Relaxed surfaces of SSe4Zn5 (I-4)

Miller indices refer to the conventional cell with roughly a = 8.8 Å, c = 5.6 Å. A slab's termination, or an adsorbate's site, needn't be the most stable one. Unless it was free, the lattice is the bulk crystal's, which may come from another functional.

A (120) slab (6 S, 24 Se and 30 Zn atoms), relaxed in r2SCAN+rVV10:
60
Lattice="5.5817 0 0 0 19.7502 0 0 0 23.9341" pbc="T T F"
Se 2.837 1.983 6.825
Se 2.819 5.955 6.799
Se 2.807 13.834 6.841
Se 2.803 17.726 6.832
S 2.797 9.878 6.966
Zn 1.7 3.965 7.471
Zn 1.746 7.954 7.511
Zn 1.761 11.809 7.507
Zn 1.722 19.743 7.473
Zn 1.638 15.781 7.556
Zn 4.034 1.966 8.935
Zn 4.082 5.93 8.87
Zn 4.06 9.881 8.888
Zn 4.13 13.893 8.876
Zn 4.126 17.705 8.87
Se 5.493 3.935 9.049
Se 5.491 11.863 9.021
S 5.489 15.799 9.038
Se 5.489 19.74 9.023
Se 5.498 7.912 9.052
S 2.723 1.974 10.918
Se 2.727 5.928 10.946
Se 2.719 13.848 10.924
Se 2.718 17.769 10.908
Zn 1.369 0.059 10.999
Zn 1.375 3.89 11.032
Se 2.724 9.857 10.975
Zn 1.312 11.854 11.037
Zn 1.248 15.805 10.979
Zn 1.266 7.892 11.11
Zn 4.057 1.983 12.824
Zn 4.165 5.985 12.902
Zn 4.159 9.816 12.935
Zn 4.103 17.771 12.897
Se 5.515 0.018 12.959
Se 5.518 3.947 12.988
S 5.514 7.901 13.016
Se 5.508 11.857 13.026
Zn 4.039 13.82 12.955
Se 5.51 15.777 13.01
Se 2.707 1.963 14.883
Se 2.702 5.94 14.885
Se 2.698 9.886 14.911
S 2.698 13.826 14.896
Se 2.7 17.762 14.913
Zn 1.244 7.909 14.999
Zn 1.269 19.745 15.046
Zn 1.291 3.945 15.064
Zn 1.336 11.92 15.064
Zn 1.339 15.732 15.058
Zn 4.537 1.921 16.423
Zn 4.429 13.844 16.379
Zn 4.552 17.816 16.427
Zn 4.491 5.91 16.464
Zn 4.513 9.882 16.461
S 0.007 19.747 16.968
Se 0.028 3.92 17.135
Se 0.046 7.892 17.109
Se 0.012 11.899 17.102
Se 0.016 15.791 17.093

A (312) slab (6 S, 24 Se and 30 Zn atoms), relaxed in r2SCAN+rVV10 with the first 20 atoms held:
60
Lattice="6.8408 0 0 2.2863 16.1217 0 0 0 23.9538" pbc="T T F"
Zn 5.741 8.885 10.918
Se 3.402 0.01 10.978
Zn 3.343 2.455 11.003
S 1.139 3.228 10.991
Zn 1.148 5.564 10.98
Se 5.715 6.447 11.005
Se 3.434 9.693 10.983
Se 7.971 12.884 10.996
Zn 7.984 15.319 10.991
Zn 3.45 12.131 11.061
Zn 6.879 2.435 12.893
Se 4.572 3.243 12.958
Zn 4.589 5.681 13.035
Se 2.269 6.434 12.971
Zn 2.282 8.87 12.965
Se 6.827 9.682 12.952
Zn 6.767 12.126 12.978
S 4.564 12.9 12.965
Zn 4.573 15.236 12.954
Se 2.299 16.119 12.979
Se 5.64 6.437 6.847
Se 7.864 12.839 6.846
Se 1.068 3.135 6.878
Se 3.351 9.618 6.873
S 5.653 16.084 6.964
Zn 3.134 2.141 7.502
Zn 0.846 5.418 7.473
Zn 3.094 11.888 7.502
Zn 7.616 15.111 7.502
Zn 5.437 8.698 7.557
Zn 4.612 5.692 8.918
Zn 2.254 8.938 8.936
Zn 6.889 12.043 8.926
Zn 4.62 15.349 8.887
Se 0.025 0.025 9.013
Zn 6.92 2.478 9.006
Se 4.586 3.246 9.042
Se 2.299 6.481 9.033
S 6.868 9.694 9.031
Se 4.596 12.911 9.046
Se 3.435 0.015 14.932
Se 1.161 3.256 14.907
S 5.731 6.467 14.923
Se 3.466 9.696 14.923
Zn 3.502 12.152 14.95
Se 8.005 12.919 14.93
Zn 3.476 2.465 15.03
Zn 1.116 5.703 15.039
Zn 5.753 8.815 15.014
Zn 8.032 15.361 15.072
Zn 6.545 2.148 16.44
Zn 4.311 5.457 16.397
Zn 1.979 8.663 16.471
Zn 6.52 11.861 16.473
Zn 4.197 15.128 16.465
S 9.07 16.095 16.992
Se 4.518 3.192 17.1
Se 2.232 6.389 17.088
Se 6.735 9.585 17.108
Se 4.448 12.85 17.081

A (130) slab (8 S, 32 Se and 40 Zn atoms), relaxed in r2SCAN+rVV10 with the first 30 atoms held:
80
Lattice="11.1635 0 0 2.7909 13.9655 0 0 0 25.1124" pbc="T T F"
Zn 4.245 1.897 10.612
Zn 9.827 1.897 10.612
Se 5.581 3.915 10.922
Se 11.162 3.915 10.922
Zn 4.128 5.855 11.239
Zn 9.709 5.855 11.239
Se 5.583 7.8 11.464
Se 11.165 7.8 11.464
Zn 4.186 9.776 11.739
Zn 9.768 9.776 11.739
Se 5.583 11.752 12.014
Se 11.165 11.752 12.014
Zn 4.128 13.696 12.239
Zn 9.709 13.696 12.239
Se 2.79 1.671 12.556
Se 8.372 1.671 12.556
Zn 1.454 3.69 12.867
Zn 7.036 3.69 12.867
S 2.791 5.586 13.136
S 8.373 5.586 13.136
Zn 7.036 7.483 13.405
Zn 12.618 7.483 13.405
Se 2.79 9.501 13.715
Se 8.372 9.501 13.715
Zn 6.918 11.442 14.032
Zn 12.5 11.442 14.032
Se 2.792 13.386 14.257
Se 8.374 13.386 14.257
Zn 4.186 1.397 14.532
Zn 9.768 1.397 14.532
Se 11.185 4.358 6.732
S 11.262 8.376 7.496
S 5.733 8.494 7.471
Zn 10.371 6.286 7.629
Se 11.268 12.294 7.946
Se 5.741 12.374 7.923
Zn 4.199 7.172 8.154
Zn 10.228 10.199 8.287
Zn 4.658 10.346 8.302
Se 8.544 2.125 8.512
Se 2.955 2.205 8.562
Zn 1.151 3.806 8.68
Zn 1.755 0.224 8.894
Zn 7.308 0.153 8.92
Se 8.398 6.141 9.165
Se 2.66 5.994 9.29
Zn 7.406 3.966 9.374
Zn 6.972 8.084 9.447
Zn 12.467 8.062 9.412
Se 2.785 10.034 9.758
Se 8.355 10.062 9.779
Zn 6.979 12.087 9.997
Zn 12.57 12.081 9.982
S 2.792 13.94 10.346
S 8.358 13.943 10.377
Se 5.556 3.414 14.766
Se 11.178 3.382 14.808
Zn 4.083 5.349 15.116
Zn 9.696 5.301 15.098
Se 11.141 7.28 15.346
Se 5.572 7.321 15.359
Zn 4.129 9.325 15.743
Zn 9.825 9.304 15.697
S 5.455 11.292 15.843
Zn 10.227 13.279 15.771
S 11.174 11.19 15.955
Zn 7.344 3.128 16.298
Zn 1.837 3.133 16.361
Zn 4.016 13.443 16.457
Se 2.994 1.111 16.626
Se 8.557 1.145 16.673
Zn 7.393 6.98 16.863
Zn 1.805 7.089 16.88
Zn 6.899 10.227 17.017
Se 2.937 5.049 17.224
Se 8.531 4.975 17.216
Zn 13.016 11.126 17.451
Se 8.537 8.904 17.808
Se 2.886 8.983 17.775
Se 2.811 12.973 18.381
